Relaxed structures: RhTi on amorphous HfO2

The learned potential PET-MAD made the oxide and the electrode by melting and quenching. DFT then relaxed the atoms toward forces of 0.1 eV/Å.

A periodic stack of oxide and electrode (Hf42O84Rh39Ti38), relaxed in r2SCAN:
203
Lattice="10.5 0 0 0 10.5 0 0 0 25.9268" pbc="T T T"
O 8.743 3.236 0.105
Hf 3.769 5.809 0.12
O 0.088 10.254 0.238
Hf 5.341 0.343 0.351
Hf 2.167 0.476 0.704
O 1.011 2.3 0.885
Hf 6.611 7.14 0.98
O 6.625 9.314 0.991
O 0.027 7.87 1.294
O 0.41 4.795 1.517
O 3.076 4.526 1.589
O 5.335 5.722 1.557
O 3.918 9.941 1.626
O 8.855 0.814 1.814
O 3.091 7.117 1.912
O 5.854 1.144 2.246
O 8.352 6.611 2.204
Hf 10.067 9.639 2.229
O 1.525 9.952 2.368
Hf 1.621 3.398 2.544
Hf 10.339 6.322 2.581
O 2.816 1.783 2.751
O 6.13 7.711 2.939
Hf 6.445 9.698 3.041
Hf 4.017 5.583 3.144
Hf 2.987 8.741 3.17
O 8.388 8.969 3.328
Hf 4.553 1.759 3.616
Hf 8.815 1.758 3.639
O 10.379 3.078 3.592
O 0.936 7.63 3.743
O 4.896 3.744 3.791
O 2.248 4.786 4.006
O 10.095 0.071 4.135
Hf 7.831 7.058 4.154
O 4.69 10.161 4.216
O 7.639 3.233 4.278
O 9.397 5.638 4.295
O 7.309 0.52 4.444
O 3.883 7.248 4.408
O 6.471 5.817 4.955
O 1.983 9.599 5.023
Hf 9.366 3.93 5.45
O 6.664 8.618 5.356
O 9.247 7.887 5.509
Hf 6.083 3.846 5.617
Hf 8.591 9.803 5.581
Hf 1.055 0.81 5.741
O 5.077 1.911 5.702
O 9.652 1.86 5.683
O 2.367 2.387 5.687
Hf 0.789 8.079 5.753
Hf 5.159 7.037 6.044
Hf 2.28 4.485 6.074
O 4.394 5.014 6.176
Hf 5.553 10.389 6.216
O 1.957 6.571 6.359
O 0.389 4.326 6.554
O 7.815 3.958 6.727
O 10.339 9.875 6.711
O 4.522 8.789 6.938
O 7.408 0.142 7.032
Ti 3.637 2.018 7.344
Rh 2.839 10.07 7.614
Ti 2.098 6.678 8.292
Ti 4.678 5.071 8.357
Rh 6.763 6.436 8.443
Ti 7.464 4.066 8.6
Rh 2.504 4.05 8.741
Rh 10.198 4.272 8.747
Ti 0.317 9.615 8.674
Rh 10.258 7.035 8.782
Ti 4.553 8.057 8.798
Ti 7.494 0.594 8.907
Rh 5.322 2.09 9.149
Rh 8.082 8.683 9.393
Ti 3.045 0.388 9.773
Rh 5.595 9.809 10.038
Rh 1.235 2.111 10.22
Rh 1.866 8.279 10.231
Rh 9.562 0.419 10.357
Rh 8.608 5.613 10.537
Ti 9.392 3.052 10.584
Ti 0.957 5.284 10.583
Rh 3.594 6.128 10.573
Rh 5.943 4.455 10.692
Ti 6.407 7.09 10.736
Ti 3.586 3.324 10.796
Ti 9.812 7.791 11.171
Rh 7.336 2.057 11.264
Ti 5.124 1.032 11.724
Ti 3.897 8.707 11.711
Ti 7.725 9.819 11.711
Ti 1.025 10.088 11.805
Rh 2.844 1.243 12.539
Ti 0.694 2.59 12.646
Ti 7.583 4.437 12.675
Rh 2.604 4.345 12.804
Rh 10.229 4.908 12.763
Ti 4.781 5.75 12.772
Ti 1.723 6.968 12.771
Rh 7.713 7.417 12.774
Rh 5.246 3.088 13.074
Rh 9.362 0.857 13.155
Rh 5.707 9.438 13.356
Rh 10.384 8.634 13.626
Rh 2.761 9.163 13.844
Ti 6.972 1.325 13.947
Rh 6.425 5.676 14.494
Ti 9.207 6.385 14.492
Ti 4.114 0.741 14.709
Ti 8.079 9.119 14.692
Rh 3.217 6.147 14.786
Ti 0.726 0.398 14.934
Rh 1.999 2.489 14.888
Ti 9.417 3.074 14.929
Ti 1.063 4.791 14.986
Ti 4.964 7.872 15.23
Ti 4.28 3.663 15.327
Rh 7.019 3.375 15.528
Ti 1.537 7.96 15.618
Rh 8.544 0.873 15.927
Rh 6.106 9.939 16.152
Rh 7.372 7.335 16.397
Rh 9.08 5.032 16.501
Rh 3.366 9.72 16.643
Ti 5.874 1.711 16.826
Rh 10.007 7.704 16.838
Rh 5.308 5.466 16.917
Rh 2.582 4.373 16.965
Rh 0.322 2.635 17.118
Ti 2.679 1.499 17.291
Rh 3.094 6.96 17.358
Rh 0.163 10.296 17.361
Ti 0.703 5.822 17.728
Ti 8.081 9.26 17.728
Ti 8.616 2.189 17.876
Ti 5.302 7.75 18.173
Ti 1.777 8.877 18.323
O 5.86 2.092 18.728
Hf 4.568 3.741 18.83
O 3.078 2.014 19.334
O 8.412 0.985 19.403
O 6.973 8.948 19.365
O 0.35 5.226 19.469
Hf 1.494 3.385 19.713
Hf 6.409 0.427 19.86
O 3.088 4.586 20.006
O 5.136 7.108 19.98
Hf 10.162 0.207 20.063
O 1.665 9.663 20.152
O 4.636 10.367 20.441
O 5.528 4.422 20.636
O 7.88 6.319 20.558
O 0.898 1.679 20.827
Hf 9.575 5.467 20.911
O 9.864 8.877 20.99
Hf 2.974 0.597 21.063
O 8.784 3.621 21.12
Hf 6.67 7.823 21.174
Hf 4.086 5.863 21.274
O 6.528 1.704 21.408
O 0.85 4.058 21.726
O 2.271 6.655 21.684
Hf 1.264 8.36 21.72
Hf 6.881 3.628 21.832
O 7.059 9.777 21.904
O 9.437 0.65 22.02
O 10.366 6.6 22.401
O 2.922 9.374 22.403
O 5.017 7.381 22.514
O 3.193 1.783 22.611
Hf 10.018 2.518 22.551
O 7.853 7.545 22.841
O 3.499 4.706 22.86
Hf 8.999 9.221 22.956
Hf 1.495 5.398 23.245
Hf 6.67 0.853 23.296
O 7.281 4.936 23.305
O 0.522 9.044 23.414
O 8.07 2.47 23.456
O 5.66 2.79 23.46
O 9.939 4.39 23.721
Hf 4.011 8.489 23.965
Hf 3.718 2.999 24.077
Hf 8.809 6.255 24.118
O 5.263 10.117 24.293
O 8.213 10.474 24.323
O 0.033 1.987 24.448
O 2.59 6.947 24.509
O 2.096 4.115 24.832
O 9.226 8.114 24.807
Hf 6.934 3.772 24.977
O 0.291 6.112 25.062
O 4.942 4.324 25.304
Hf 0.741 8.187 25.304
O 2.48 9.414 25.333
O 6.746 1.639 25.54
O 5.025 7.404 25.513
Hf 0.179 3.869 25.62
Hf 9.035 1.221 25.67
O 3.702 1.544 25.683
O 7.58 5.748 25.664

A periodic stack of oxide and electrode (Hf42O84Rh39Ti38), relaxed in r2SCAN:
203
Lattice="10.5 0 0 0 10.5 0 0 0 25.351" pbc="T T T"
O 6.739 8.933 0.042
Hf 5.442 3.305 0.09
Hf 7.34 0.403 0.239
O 0.774 1.054 0.266
O 4.724 1.226 0.283
O 9.45 8.079 0.304
O 7.153 2.364 0.533
Hf 2.65 7.447 0.687
O 1.121 5.896 0.806
O 3.955 9.027 0.775
O 4.052 3.258 1.566
O 4.254 6.563 1.605
O 6.994 6.839 1.571
O 8.684 0.555 1.693
O 9.598 3.378 1.744
Hf 5.614 8.362 1.716
O 6.246 4.299 1.829
O 2.572 0.577 1.959
O 6.157 10.32 2.1
Hf 0.231 1.469 2.222
O 1.709 8.268 2.209
Hf 10.084 8.184 2.261
Hf 4.428 1.285 2.373
Hf 0.366 4.816 2.418
O 9.416 6.267 2.536
Hf 7.736 3.083 2.591
O 1.388 3.11 2.681
Hf 4.421 4.907 2.724
O 0.158 10.057 2.966
O 8.325 8.6 3.165
O 2.494 5.25 3.412
Hf 7.802 0.059 3.586
O 6.375 1.805 3.553
Hf 7.548 6.503 3.592
O 5.885 7.957 3.72
O 9.127 1.682 3.793
Hf 1.998 9.672 3.845
O 8.05 4.497 3.95
O 4.028 10.382 3.911
O 3.855 2.584 4.054
O 0.448 7.751 4.23
O 1.298 1.344 4.286
O 5.536 5.413 4.27
O 0.358 4.769 4.629
Hf 2.066 3.266 4.668
O 3.098 8.001 4.709
Hf 1.815 6.477 5.03
O 8.661 6.74 5.27
O 6.394 10.259 5.262
Hf 4.915 1.215 5.409
Hf 4.942 8.645 5.394
O 8.861 10.067 5.39
Hf 10.269 1.099 5.643
O 1.048 9.797 5.782
Hf 9.045 4.709 5.947
O 2.87 4.899 6.005
Hf 9.843 8.303 5.985
O 8.956 2.653 6.17
O 5.117 2.977 6.32
Hf 5.134 5.028 6.296
O 3.832 10.138 6.372
O 5.223 7.1 6.583
O 7.122 4.857 6.666
O 0.93 7.11 6.733
Ti 7.572 10.209 7.064
Ti 2.181 10.393 7.447
Rh 1.487 2.14 7.69
Ti 2.229 4.468 7.924
Ti 9.015 2.426 8.072
Ti 4.561 2.49 8.111
Rh 5.225 10.438 8.055
Rh 8.45 8.218 8.254
Rh 9.94 0.206 8.447
Ti 5.964 7.372 8.445
Rh 9.934 4.8 8.494
Ti 7.243 4.623 8.612
Ti 0.521 7.272 8.636
Rh 4.598 4.792 8.887
Rh 6.844 1.783 9.375
Rh 2.317 8.846 9.566
Ti 7.108 9.736 9.831
Rh 2.949 2.846 10.091
Ti 4.104 0.518 10.181
Ti 0.475 3.181 10.194
Rh 4.836 8.551 10.326
Rh 1.368 5.432 10.437
Ti 1.3 0.288 10.534
Ti 3.66 6.396 10.473
Ti 8.864 6.41 10.472
Rh 9.677 8.91 10.555
Ti 9.019 1.178 10.68
Rh 6.326 5.739 10.678
Rh 8.406 3.707 10.776
Ti 5.404 3.201 10.924
Ti 1.024 7.73 11.578
Rh 7.148 8.264 11.793
Rh 5.795 0.43 12.008
Rh 0.038 2.141 12.427
Rh 2.826 1.12 12.487
Ti 3.528 9.188 12.563
Rh 8.463 10.459 12.579
Ti 2.521 3.657 12.652
Ti 10.416 5.015 12.659
Ti 7.481 2.451 12.804
Rh 2.736 6.298 12.817
Ti 5.403 6.896 12.834
Rh 5.027 4.43 12.929
Rh 7.906 5.536 12.863
Rh 0.655 9.845 12.967
Ti 9.186 7.816 13.096
Ti 4.911 1.583 14.007
Ti 6.439 9.561 14.094
Rh 9.05 3.493 14.371
Ti 1.304 7.426 14.57
Ti 9.497 0.742 14.685
Rh 4.074 8.216 14.735
Rh 7.002 7.309 14.79
Ti 6.424 4.299 14.923
Rh 1.129 4.938 14.88
Ti 2.154 10.254 14.896
Rh 3.632 3.305 15.056
Ti 3.764 5.729 15.106
Rh 1.094 2.089 15.221
Ti 9.186 5.926 15.34
Rh 9.435 8.794 15.338
Rh 7.296 1.675 15.742
Rh 5.309 10.207 16.187
Ti 9.806 3.09 16.643
Rh 3.155 1.277 16.732
Rh 2.443 6.593 16.81
Rh 1.161 8.889 16.76
Ti 7.673 9.758 16.752
Ti 5.65 7.249 16.933
Ti 5.356 2.411 17.006
Rh 7.734 4.377 16.969
Ti 2.306 3.819 17.241
Rh 4.918 4.854 17.178
Rh 7.978 7.165 17.313
Ti 0.877 0.632 17.438
Rh 10.498 5.177 17.398
Ti 3.602 9.247 17.672
O 9.815 1.936 18.234
O 7.769 10.2 18.613
O 4.827 7.804 18.824
Hf 7.823 1.748 18.973
O 5.397 2.307 18.986
O 2.18 3.212 19.133
Hf 3.397 1.439 19.316
Hf 7.533 5.34 19.352
O 4.23 10.125 19.448
O 1.305 0.713 19.491
O 5.511 5.041 19.477
Hf 6.113 9.382 19.538
O 7.363 7.461 19.588
O 10.237 4.658 19.701
O 2.137 6.3 19.686
Hf 0.346 2.737 19.893
Hf 4.014 6.365 20.042
O 7.616 3.46 20.245
O 10.033 8.042 20.299
O 6.722 0.835 20.6
O 9.351 1.319 20.58
Hf 0.48 6.209 20.726
Hf 5.532 3.343 20.849
Hf 0.295 9.931 20.808
O 1.935 8.843 21.01
O 3.869 2.186 21.24
Hf 8.27 7.826 21.352
O 3.925 4.68 21.486
O 8.831 5.854 21.463
O 6.356 8.779 21.509
O 1.025 2.408 21.762
O 6.335 5.329 21.893
O 4.048 7.277 21.917
O 8.979 9.689 21.92
Hf 7.901 1.148 22.209
O 1.366 5.12 22.185
O 6.574 2.809 22.562
Hf 2.667 3.294 22.553
Hf 7.948 4.412 22.822
Hf 2.431 8.342 22.823
O 0.731 10.326 22.809
O 0.401 7.457 22.91
O 9.098 2.723 22.97
Hf 4.801 5.693 23.169
O 8.1 7.947 23.425
Hf 5.737 9.032 23.398
O 3.843 9.634 23.517
O 6.615 0.301 23.581
O 2.508 1.623 23.788
Hf 0.322 1.767 23.756
Hf 9.9 9.054 23.905
O 4.09 3.993 24.02
Hf 0.705 5.583 24.102
O 2.74 6.586 24.111
O 1.019 3.651 24.196
O 9.142 5.492 24.243
O 5.659 7.166 24.227
O 9.052 0.415 24.267
O 6.633 4.886 24.439
O 1.622 8.944 24.802
Hf 7.633 6.781 25.032
Hf 2.795 0.24 25.21

A periodic stack of oxide and electrode (Hf42O84Rh39Ti38), relaxed in r2SCAN:
203
Lattice="10.5 0 0 0 10.5 0 0 0 25.301" pbc="T T T"
Hf 2.802 10.409 0.147
O 6.206 0.511 0.183
O 1.152 1.033 0.31
Hf 0.852 4.818 0.268
Hf 6.448 9.088 0.71
O 10.233 6.586 0.917
O 7.579 5.312 1.048
O 10.041 3.679 1.129
O 8.244 1.87 1.185
O 2.129 6.287 1.293
Hf 9.975 0.761 1.412
O 5.533 2.992 1.372
O 4.554 5.772 1.555
O 7.75 7.763 1.555
O 2.193 9.22 1.788
O 3.729 0.793 1.859
O 9.975 9.336 1.932
O 2.211 3.794 1.975
Hf 8.353 3.797 2.148
Hf 0.835 7.75 2.169
O 5.11 8.458 2.16
Hf 6.048 1.323 2.314
O 7.289 10.158 2.333
Hf 6.194 6.489 2.386
O 0.539 1.398 2.905
Hf 2.498 2.096 3.037
Hf 3.1 5.38 3.057
Hf 3.687 9.435 3.333
Hf 8.503 8.937 3.373
O 7.067 4.968 3.468
O 7.276 2.41 3.564
O 9.565 4.516 3.666
O 2.296 7.41 3.669
O 9.95 7.4 3.749
O 5.061 0.494 3.896
O 3.934 3.474 4.027
O 4.828 6.017 4.084
O 7.252 7.532 4.108
O 2.398 0.213 4.196
O 9.14 0.103 4.338
O 1.476 2.556 4.809
O 1.847 5.114 4.776
Hf 8.428 5.961 4.771
Hf 5.855 4.106 4.932
Hf 0.543 0.445 5.066
O 4.492 8.847 5.153
Hf 7.865 1.581 5.51
Hf 10.46 3.869 5.458
Hf 1.235 7.099 5.503
O 0.749 9.026 5.572
O 5.933 2.279 5.791
O 8.265 3.856 5.751
O 6.946 10.299 5.891
Hf 4.912 0.286 6.018
Hf 2.917 3.502 6.046
O 6.767 5.731 6.024
O 10.094 5.904 5.953
O 9.892 1.924 6.065
Hf 5.01 7.074 6.114
O 3.408 1.592 6.354
O 4.511 4.786 6.42
O 2.952 7.098 6.571
O 1.208 3.853 7.073
Rh 10 9.392 7.579
Ti 7.58 9.645 7.601
Ti 7.779 4.387 7.693
Ti 9.617 1.425 8.039
Rh 9.854 6.063 8.286
Rh 7.373 1.862 8.428
Rh 3.49 2.231 8.409
Ti 4.57 4.484 8.423
Ti 3.029 7.624 8.433
Rh 5.604 7.916 8.548
Rh 4.162 10.14 8.665
Ti 1.451 3.551 8.957
Ti 1.588 10.191 9.002
Ti 8.065 6.793 9.513
Rh 9.318 3.672 9.631
Rh 2.397 5.707 9.743
Rh 0.634 8.02 9.825
Rh 6.535 4.189 9.892
Rh 6.778 10.037 9.923
Ti 5.33 1.69 10.086
Ti 9.231 9.632 10.081
Rh 0.161 1.375 10.247
Ti 4.962 6.333 10.398
Ti 10.468 5.53 10.686
Rh 3.917 3.601 10.768
Rh 2.878 0.992 10.857
Ti 4.225 9.183 10.877
Ti 8.093 1.782 10.971
Rh 6.619 7.776 11.395
Ti 1.109 9.899 11.825
Rh 2.385 7.576 11.855
Ti 0.996 2.766 12.143
Ti 2.738 5.109 12.216
Ti 7.722 5.424 12.151
Ti 9.623 7.66 12.272
Rh 5.53 0.509 12.432
Rh 6.177 3.148 12.516
Rh 9.131 3.426 12.53
Ti 7.459 9.703 12.533
Rh 5.252 5.664 12.722
Rh 9.633 0.544 12.927
Ti 3.744 2.168 12.929
Rh 3.12 10.015 13.191
Rh 0.423 5.636 13.341
Ti 4.789 8.029 13.498
Rh 7.413 7.548 13.971
Ti 7.524 1.7 14.125
Ti 1.358 7.985 14.205
Rh 2.051 3.538 14.296
Rh 3.037 6.16 14.415
Ti 1.506 0.877 14.555
Ti 4.884 4.145 14.649
Ti 10.009 3.269 14.782
Rh 7.549 4.221 14.828
Ti 9.115 9.328 14.833
Ti 4.915 0.284 14.951
Ti 9.215 6.225 15.041
Rh 5.405 6.593 15.618
Rh 3.335 8.86 15.657
Rh 9.936 0.931 15.989
Rh 7.17 0.01 16.219
Rh 3.032 1.951 16.191
Rh 5.771 2.464 16.213
Rh 0.907 5.259 16.169
Rh 3.66 4.534 16.634
Rh 0.441 8.266 16.562
Rh 8.066 7.94 16.657
Ti 2.599 6.803 16.917
Ti 5.626 8.507 17.037
Ti 6.795 5.309 17.14
Ti 0.89 2.763 17.197
Rh 9.137 4.333 17.211
Ti 2.001 10.344 17.193
Ti 7.976 2.248 17.252
Rh 4.524 0.287 17.473
Ti 9.55 9.766 18.092
Ti 9.682 6.644 18.167
Hf 5.014 2.711 18.805
O 2.651 6.572 18.814
O 5.436 7.93 18.88
O 3.525 4.069 18.987
O 7.884 6.235 19.005
O 1.003 10.082 18.992
O 7.141 2.412 19.058
O 5.977 4.679 19.136
O 1.074 2.725 19.231
O 9.446 8.434 19.54
Hf 1.654 4.711 19.614
Hf 1.431 8.121 19.648
Hf 4.51 6.13 19.725
O 9.257 0.782 19.787
Hf 7.935 4.354 19.763
Hf 4.573 9.878 19.831
O 0.375 6.367 19.883
Hf 7.4 8.004 19.853
O 6.626 9.904 20.097
Hf 0.839 1.062 20.381
O 3.381 8.215 20.483
Hf 7.492 1.137 20.647
O 5.068 1.431 20.577
O 2.725 0.18 20.757
O 3.21 5.348 21.077
O 5.977 6.788 21.053
O 7.711 3.073 21.413
O 8.862 5.372 21.46
O 0.909 4.52 21.561
O 1.085 8.08 21.719
O 7.86 8.32 21.826
O 1.868 2.202 22.032
O 10.395 0.345 22.104
Hf 3.735 1.187 22.292
Hf 0.111 6.285 22.269
O 4.647 9.739 22.371
O 7.627 0.466 22.646
Hf 2.938 8.638 22.564
O 4.293 3.107 22.675
Hf 2.612 4.289 22.736
Hf 6.179 7.542 22.944
Hf 9.113 9.428 22.94
Hf 8.214 4.238 23.023
O 4.165 7.066 23.042
O 2.168 10.486 23.417
Hf 0.623 1.59 23.641
O 9.31 2.579 23.642
O 7.214 5.977 23.621
O 1.697 5.98 23.705
O 9.838 7.705 23.653
O 6.751 3.128 24.081
O 9.703 5.205 24.069
O 1.434 3.366 24.26
O 7.596 8.646 24.341
Hf 7.765 1.409 24.422
O 3.95 1.358 24.474
O 3.755 4.71 24.561
O 9.456 0.18 24.658
O 2.929 8.522 24.708
Hf 4.876 3.096 24.797
Hf 3.686 6.656 25.104
Hf 8.568 6.771 25.094
O 5.534 7.516 25.073

A periodic stack of oxide and electrode (Hf42O84Rh39Ti38), relaxed in r2SCAN:
203
Lattice="10.5 0 0 0 10.5 0 0 0 25.384" pbc="T T T"
O 9.435 8.334 0.032
O 5.175 0.269 0.207
Hf 6.043 4.357 0.223
Hf 3.691 1.823 0.374
Hf 3.839 7.049 0.413
Hf 7.79 7.143 0.605
O 1.726 1.319 0.71
O 7.624 10.342 0.97
O 9.596 6.06 1.079
O 9.579 2.912 1.212
O 5.833 7.726 1.156
O 2.022 6.318 1.358
O 4.573 5.377 1.54
O 3.571 8.761 1.498
Hf 7.72 1.844 1.662
O 5.798 2.76 1.678
O 1.104 9.423 1.651
O 7.223 5.373 1.848
Hf 5.503 9.667 1.841
Hf 9.58 9.547 1.855
O 3.244 3.18 1.984
O 3.807 0.677 2.342
Hf 9.379 4.604 2.405
O 8.131 8.154 2.412
Hf 2.626 4.957 2.667
O 9.134 0.695 2.861
Hf 2.529 9.752 3.1
O 6.312 0.82 3.216
O 8.111 3.202 3.198
O 0.736 4.08 3.185
Hf 5.785 5.564 3.312
Hf 4.599 2.335 3.403
O 3.839 6.226 3.748
O 10.117 8.885 3.81
O 4.83 9.158 3.809
O 1.288 0.709 4.021
O 9.119 5.8 4.084
O 5.879 3.799 4.248
Hf 8.393 7.729 4.35
O 6.434 7.059 4.432
O 3.011 3.676 4.452
Hf 1.207 2.616 4.632
Hf 9.696 0.127 4.803
O 2.532 8.654 4.873
O 4.314 1.213 5.042
O 7.878 9.661 5.038
O 9.633 2.153 5.115
Hf 5.892 10.45 5.114
Hf 7.699 3.051 5.153
O 1.337 6.175 5.308
Hf 4.331 7.562 5.314
Hf 10.093 5.433 6.043
O 6.773 1.582 6.094
O 4.787 5.627 6.065
O 9.534 7.517 6.13
O 0.817 3.805 6.212
Hf 2.919 4.944 6.215
O 8.214 4.572 6.267
Hf 1.218 8.041 6.38
O 5.336 8.929 6.41
O 0.298 9.971 6.414
O 2.977 7.074 6.968
Rh 3.433 2.122 7.074
Rh 5.377 4.573 7.932
Ti 6.309 2.085 7.98
Ti 8.919 7.682 8.031
Ti 1.083 3.448 8.167
Ti 7.935 4.599 8.219
Ti 5.544 8.9 8.327
Ti 10.366 10.369 8.26
Ti 2.688 0.582 8.571
Rh 10.309 5.741 8.646
Rh 7.916 9.998 8.74
Rh 8.714 2.225 8.769
Ti 2.47 6.214 8.833
Ti 3.78 3.312 9.321
Rh 0.878 8.341 9.316
Rh 5.393 0.51 9.469
Rh 0.747 1.653 9.828
Rh 3.616 8.53 9.807
Rh 7.977 6.192 10.133
Ti 5.425 5.985 10.208
Rh 6.441 3.495 10.257
Ti 9.157 8.677 10.44
Rh 1.406 4.52 10.491
Rh 6.474 8.447 10.531
Ti 9.382 3.591 10.653
Ti 7.902 0.976 10.834
Rh 3.208 0.89 10.919
Ti 1.312 9.987 11.396
Ti 10.136 6.093 11.474
Rh 3.864 4.599 11.589
Ti 2.775 6.997 11.614
Ti 5.081 1.994 11.885
Ti 4.621 9.405 11.905
Ti 1.931 2.681 12.151
Rh 10.171 1.65 12.372
Rh 9.159 9.724 12.572
Rh 7.491 2.692 12.722
Rh 8.058 5.35 12.738
Rh 0.6 7.805 12.685
Ti 7.459 7.837 12.697
Rh 5.224 6.808 12.832
Rh 6.567 0.015 12.996
Ti 5.682 4.345 13.307
Rh 1.595 5.208 13.257
Ti 10.018 3.731 13.623
Rh 3.08 8.547 13.732
Ti 3.135 0.519 13.819
Rh 3.466 3.056 14.096
Ti 0.494 9.704 14.316
Ti 8.57 1.123 14.377
Ti 9.613 6.476 14.613
Ti 5.694 1.756 14.737
Ti 5.438 8.912 14.797
Ti 3.805 6.12 14.864
Rh 8.046 8.808 14.917
Rh 0.861 1.905 15.021
Ti 6.779 6.29 15.049
Rh 8.001 3.99 15.225
Rh 1.359 7.244 15.291
Ti 1.573 4.439 15.594
Rh 5.351 3.891 16.023
Rh 2.161 10.036 16.153
Rh 9.635 0.071 16.376
Ti 3.115 1.784 16.44
Rh 5.006 0.031 16.472
Rh 7.302 1.709 16.641
Ti 9.684 2.805 16.699
Rh 10.257 5.346 16.863
Rh 5.201 6.616 16.862
Rh 8.14 6.867 16.864
Ti 10.367 8.293 16.908
Ti 3.684 8.468 17.373
Ti 7.218 9.356 17.364
Rh 2.456 6.172 17.488
Ti 3.753 4.218 17.718
Rh 1.552 3.087 17.808
Ti 7.061 4.754 17.776
Hf 0.596 0.402 18.625
O 10.053 2.216 18.577
O 0.599 8.805 18.623
Hf 8.061 1.774 19.225
O 7.8 3.812 19.337
O 4.146 8.41 19.301
O 6.877 9.266 19.273
O 6.468 5.916 19.451
O 4.159 4.223 19.656
O 2.416 6.082 19.718
Hf 4.536 6.407 19.7
O 6.166 1.276 19.809
Hf 0.647 7.157 19.817
O 9.227 0.104 19.921
O 9.116 7.455 19.993
O 3.668 0.934 20.082
Hf 1.857 4.093 20.335
Hf 5.063 9.991 20.254
O 10.416 5.289 20.491
Hf 8.257 5.582 20.465
O 1.182 0.505 20.61
Hf 4.922 2.586 20.707
Hf 8.074 8.907 20.885
O 8.226 1.927 21.341
O 0.508 2.983 21.382
O 1.32 8.018 21.391
Hf 10.08 1.121 21.724
O 3.116 2.921 21.738
O 7.425 6.999 21.732
O 4.457 6.602 21.776
O 6.2 9.243 21.838
Hf 2.715 0.76 21.979
O 3.559 9.395 21.965
O 5.86 3.599 22.148
O 4.862 1.054 22.209
O 8.414 4.512 22.198
O 2.001 5.17 22.155
O 9.111 9.82 22.447
Hf 2.708 7.497 22.644
Hf 10.372 4.581 22.667
Hf 7.478 2.74 23.036
O 0.972 0.662 23.226
O 10.307 6.508 23.24
Hf 6.083 6.945 23.206
Hf 3.435 4.286 23.439
O 9.591 2.473 23.46
Hf 5.201 10.126 23.578
O 7.042 0.759 23.666
O 4.461 8.114 24.027
O 3.243 0.357 24.154
O 4.921 5.559 24.291
O 2.594 6.051 24.317
O 7.033 8.462 24.29
Hf 8.399 9.948 24.325
O 1.719 8.269 24.374
O 2.314 3.058 24.481
O 4.771 3.092 24.617
O 7.265 5.829 24.573
O 0.289 4.504 24.69
Hf 0.54 6.553 25.034
Hf 1.445 10.139 24.993
Hf 0.328 2.502 25.089
O 7.458 3.002 25.137
O 9.981 0.352 25.342
